Relaxed surfaces of PaFeSb (F-43m)

Miller indices refer to the conventional cell with roughly a = 6.3 Å. A slab's termination, or an adsorbate's site, needn't be the most stable one. Unless it was free, the lattice is the bulk crystal's, which may come from another functional.

A (110) slab (7 Fe, 7 Pa and 7 Sb atoms, net moment 0.2 μB), relaxed in r2SCAN:
21
Lattice="4.4862 0 0 0 6.3444 0 0 0 28.9586" pbc="T T F"
Sb 0 3.35 7.327
Pa 0 0.197 7.786
Fe 2.243 1.936 8.163
Fe 0 5.219 9.317
Pa 2.243 3.176 9.773
Sb 2.243 0.032 10.017
Sb 0 2.878 12.213
Pa 0 6.062 12.236
Fe 2.243 1.319 12.308
Pa 2.243 2.897 14.479
Fe 0 4.578 14.479
Sb 2.243 6.079 14.479
Fe 2.243 1.319 16.651
Sb 0 2.878 16.745
Pa 0 6.062 16.722
Sb 2.243 0.032 18.941
Pa 2.243 3.176 19.186
Fe 0 5.219 19.641
Fe 2.243 1.936 20.796
Pa 0 0.197 21.173
Sb 0 3.35 21.631

A (100) slab (10 Fe, 10 Pa and 10 Sb atoms, net moment 0.1 μB), relaxed in r2SCAN:
30
Lattice="6.3444 0 0 0 6.3444 0 0 0 31.3611" pbc="T T F"
Fe 1.865 4.309 8.287
Pa 3.045 3.09 9.248
Sb 6.158 3.069 9.181
Sb 3.206 6.273 9.256
Pa 6.298 6.239 9.392
Fe 1.146 1.119 10.517
Fe 4.815 4.649 10.984
Pa 0.086 3.071 12.417
Pa 3.129 0.022 12.452
Sb 3.274 3.2 12.512
Sb 6.282 6.219 12.523
Fe 4.823 1.558 14.053
Fe 1.643 4.777 14.055
Sb 0.035 3.158 15.65
Pa 3.207 3.158 15.65
Pa 0.081 6.33 15.65
Sb 3.246 6.33 15.65
Fe 1.643 1.538 17.246
Fe 4.823 4.757 17.248
Sb 6.282 0.096 18.778
Sb 3.274 3.115 18.789
Pa 3.129 6.293 18.849
Pa 0.086 3.244 18.884
Fe 4.815 1.666 20.316
Fe 1.146 5.196 20.784
Pa 6.298 0.077 21.909
Sb 3.206 0.042 22.045
Pa 3.045 3.226 22.053
Sb 6.158 3.247 22.12
Fe 1.865 2.006 23.014

A (310) slab (11 Fe, 11 Pa and 11 Sb atoms), relaxed in r2SCAN with the first 9 atoms held:
33
Lattice="6.3444 0 0 0 10.0314 0 0 0 25.5314" pbc="T T F"
Pa 0 2.006 11.763
Sb 3.172 2.006 11.763
Fe 1.586 7.022 11.763
Fe 4.758 0 12.766
Sb 0 5.016 12.766
Pa 3.172 5.016 12.766
Fe 1.586 3.009 13.769
Pa 0 8.025 13.769
Sb 3.172 8.025 13.769
Sb 2.887 9.809 7.485
Pa 5.994 9.947 7.851
Fe 1.777 4.381 8.184
Pa 2.917 2.873 8.606
Sb 6.04 2.941 8.59
Fe 4.424 8.253 9.15
Fe 0.97 0.68 9.164
Sb 3.059 6.007 9.662
Pa 6.195 5.934 9.789
Fe 5.012 4.393 10.609
Pa 3.17 9.021 10.618
Sb 6.32 8.973 10.835
Sb 6.32 1.059 14.696
Pa 3.17 1.011 14.913
Fe 5.012 5.639 14.923
Pa 6.195 4.098 15.743
Sb 3.059 4.024 15.87
Fe 4.424 1.779 16.382
Fe 0.97 9.351 16.367
Sb 6.04 7.09 16.942
Pa 2.917 7.158 16.925
Fe 1.777 5.65 17.347
Pa 5.994 0.085 17.68
Sb 2.887 0.222 18.047

A (210) slab (16 Fe, 16 Pa and 16 Sb atoms), relaxed in r2SCAN with the first 14 atoms held:
48
Lattice="7.7703 0 0 -2.5901 11.5833 0 0 0 26.8493" pbc="T T F"
Fe 0 1.737 12.006
Fe 2.59 7.529 12.006
Pa 5.18 1.158 12.715
Sb 6.475 4.054 12.715
Pa 0 6.95 12.715
Sb 1.295 9.846 12.715
Fe 3.885 3.475 13.425
Fe -1.295 9.267 13.425
Sb 0 0 14.134
Pa 1.295 2.896 14.134
Sb 2.59 5.792 14.134
Pa 3.885 8.687 14.134
Fe 0 5.212 14.843
Fe 2.59 11.004 14.843
Sb 5.065 5 8.138
Fe 5.841 2.533 8.211
Sb -0.069 10.751 8.205
Pa 3.998 1.926 8.536
Pa -1.184 7.803 8.582
Fe 2.685 4.26 9.648
Fe 5.473 9.997 9.584
Sb 6.599 0.644 9.775
Sb 1.38 6.514 9.777
Pa 2.563 9.409 9.83
Pa -0.054 3.662 9.923
Fe -1.234 6.319 9.975
Fe 1.61 11.136 10.401
Pa 3.843 5.129 11.135
Pa -1.309 10.881 11.191
Sb 2.505 2.283 11.341
Sb 5.096 8.066 11.353
Sb 3.919 1.641 15.495
Sb -1.285 7.442 15.517
Pa 5.129 4.523 15.653
Pa -0.087 10.355 15.713
Fe 3.356 6.87 16.457
Pa 6.65 0.653 16.928
Fe 1.666 1.579 16.874
Pa 1.42 6.449 17.014
Sb 0.033 3.628 17.079
Sb 2.551 9.401 17.065
Fe 5.218 3.13 17.229
Fe -0.053 8.986 17.235
Pa 2.737 2.591 18.262
Pa 5.218 8.357 18.342
Sb 4.231 5.352 18.629
Fe 4.41 10.128 18.673
Sb -0.99 11.197 18.729
